Relaxed structures: Ni3Sn2 with Cu on 2 of 12 Ni sites and Bi on 2 of 8 Sn sites

The cell and atoms relaxed within their starting symmetry. The learned potential PET-MAD chose the sites of any additives.

The crystal (Bi2Cu2Ni10Sn6), relaxed in r2SCAN:
{"group": "Pm", "cell": {"a": 7.221, "b": 5.231, "c": 8.237, "beta": 90.48}, "sites": [["Bi", "1a", 0.0888, 0, 0.6304], ["Bi", "1b", 0.9319, 0.5, 0.909], ["Cu", "2c", 0.2799, 0.2529, 0.8765], ["Ni", "1a", 0.4081, 0, 0.117], ["Ni", "1a", 0.8933, 0, 0.3694], ["Ni", "1b", 0.0979, 0.5, 0.6315], ["Ni", "1b", 0.579, 0.5, 0.8719], ["Ni", "2c", 0.2341, 0.2489, 0.3695], ["Ni", "2c", 0.7323, 0.2426, 0.1302], ["Ni", "2c", 0.7555, 0.2554, 0.6209], ["Sn", "1a", 0.0627, 0, 0.1113], ["Sn", "1a", 0.5522, 0, 0.4014], ["Sn", "1a", 0.6174, 0, 0.8625], ["Sn", "1b", 0.4202, 0.5, 0.1535], ["Sn", "1b", 0.4427, 0.5, 0.5851], ["Sn", "1b", 0.9024, 0.5, 0.3631]]}
